Relaxed structures: P63mc ZnO(11-20) on Pnna SnWO4(010)

1 cell of ZnO(11-20) on 1 of SnWO4(010), with [0001] along [001]; the film is strained by −0.6% and −4.3% in the plane and +2.8% along its normal. The learned potential PET-MAD placed the film on the substrate, for up to three pairs of terminations. DFT then relaxed up to 6 Å on each side of the interface, with the rest of the substrate held and the rest of the film rigid, and the same atoms of each slab alone.

The interface (60 O, 8 Sn, 8 W and 28 Zn atoms), relaxed in r2SCAN+rVV10:
104
Lattice="4.9797 0 0 0 5.5638 0 0 0 60.48" pbc="T T F"
Sn 3.763 3.904 7.404
O 4.376 2.086 8.253
O 0.465 4.723 8.301
O 2.748 3.66 9.342
O 2.319 0.748 9.386
W 3.699 1.724 9.918
W 1.234 4.558 9.96
O 4.814 0.427 10.496
O 0.26 3.183 10.527
O 2.979 2.248 11.588
O 1.988 5.019 11.651
Sn 1.387 1.391 12.819
Sn 3.593 4.173 12.819
O 2.982 0.553 14.036
O 1.998 3.335 14.036
O 0.001 2.081 15.178
O 4.978 4.863 15.178
W 3.735 0.894 15.736
W 1.245 3.675 15.736
O 2.489 2.081 16.293
O 2.491 4.863 16.293
O 4.487 0.553 17.436
O 0.492 3.335 17.436
Sn 1.103 1.391 18.652
Sn 3.877 4.173 18.652
O 4.487 2.229 19.869
O 0.492 5.011 19.869
O 2.489 0.701 21.012
O 2.491 3.483 21.012
W 3.735 1.888 21.569
W 1.245 4.67 21.569
O 0.001 0.701 22.127
O 4.978 3.483 22.127
O 2.982 2.229 23.27
O 1.998 5.011 23.27
Sn 1.387 1.391 24.486
Sn 3.593 4.173 24.486
O 3.001 0.526 25.645
O 1.989 3.33 25.723
O 4.743 2.325 26.833
O 0.113 5.061 26.86
W 3.716 0.966 27.349
W 1.27 3.781 27.41
O 2.229 1.913 27.878
O 2.603 4.82 27.939
O 4.427 0.769 29.057
O 0.628 3.415 29.135
Sn 1.123 1.515 29.904
Zn 0.57 4.113 31.423
O 2.467 4.11 31.468
Zn 3.026 2.295 31.577
O 4.927 2.251 31.553
O 4.96 5.035 33.04
Zn 2.98 5.027 33.063
Zn 0.511 1.342 33.206
O 2.474 1.351 33.196
Zn 0.501 4.174 34.746
Zn 2.987 2.297 34.822
O 4.957 2.288 34.811
O 2.47 4.179 34.777
Zn 2.986 5.068 36.434
O 4.96 5.057 36.419
Zn 0.496 1.381 36.463
O 2.463 1.389 36.465
Zn 2.983 2.3 38.103
O 4.951 2.294 38.102
Zn 0.494 4.182 38.103
O 2.462 4.189 38.103
Zn 0.494 1.4 39.764
O 2.462 1.407 39.765
Zn 2.983 5.082 39.765
O 4.951 5.076 39.764
Zn 2.983 2.3 41.426
O 4.951 2.294 41.425
Zn 0.494 4.182 41.426
O 2.462 4.189 41.426
Zn 0.494 1.4 43.087
O 2.462 1.407 43.088
Zn 2.983 5.082 43.088
O 4.951 5.076 43.087
Zn 2.983 2.3 44.749
O 4.951 2.294 44.748
Zn 0.494 4.182 44.749
O 2.462 4.189 44.75
Zn 0.494 1.4 46.411
O 2.462 1.407 46.411
Zn 2.983 5.082 46.411
O 4.951 5.076 46.41
Zn 2.983 2.3 48.072
O 4.951 2.294 48.072
Zn 0.494 4.182 48.072
O 2.462 4.189 48.073
Zn 0.5 1.385 49.71
O 2.471 1.423 49.741
Zn 2.99 5.1 49.71
O 4.961 5.063 49.739
Zn 2.984 2.335 51.428
O 4.948 2.278 51.375
Zn 0.493 4.153 51.43
O 2.457 4.212 51.377
Zn 0.629 1.195 52.83
Zn 3.116 5.298 52.828
O 2.46 1.47 53.073
O 4.949 5.023 53.073

The strained slab of P63mc ZnO(11-20) alone (28 O and 28 Zn atoms), relaxed in r2SCAN+rVV10:
56
Lattice="4.9797 0 0 0 5.5638 0 0 0 35.84" pbc="T T F"
O 4.92 2.217 7.107
O 2.429 4.228 7.106
Zn 3.088 2.492 7.353
Zn 0.598 3.953 7.354
Zn 0.462 1.349 8.749
O 2.427 1.408 8.805
O 4.917 5.037 8.808
Zn 2.952 5.095 8.75
O 4.93 2.259 10.439
O 2.44 4.184 10.438
Zn 2.957 2.295 10.472
Zn 0.468 4.145 10.472
Zn 0.461 1.376 12.102
O 2.434 1.385 12.112
Zn 2.95 5.062 12.103
O 4.924 5.055 12.114
Zn 2.958 2.277 13.763
O 4.926 2.271 13.763
Zn 0.469 4.159 13.763
O 2.437 4.166 13.764
Zn 0.469 1.377 15.425
O 2.437 1.384 15.425
Zn 2.958 5.059 15.425
O 4.926 5.053 15.424
Zn 2.958 2.277 17.087
O 4.926 2.271 17.086
Zn 0.469 4.159 17.086
O 2.437 4.166 17.087
Zn 0.469 1.377 18.748
O 2.437 1.384 18.748
Zn 2.958 5.059 18.748
O 4.926 5.053 18.747
Zn 2.958 2.277 20.41
O 4.926 2.271 20.409
Zn 0.469 4.159 20.409
O 2.437 4.166 20.41
Zn 0.469 1.377 22.071
O 2.437 1.384 22.072
Zn 2.958 5.059 22.071
O 4.926 5.053 22.07
Zn 2.958 2.277 23.733
O 4.926 2.271 23.732
Zn 0.469 4.159 23.733
O 2.437 4.166 23.733
Zn 0.475 1.362 25.371
O 2.446 1.401 25.402
O 4.936 5.04 25.4
Zn 2.965 5.077 25.37
O 4.923 2.255 27.035
O 2.432 4.189 27.037
Zn 2.959 2.312 27.088
Zn 0.468 4.13 27.09
Zn 0.604 1.172 28.49
Zn 3.091 5.275 28.489
O 2.435 1.447 28.734
O 4.924 5 28.733
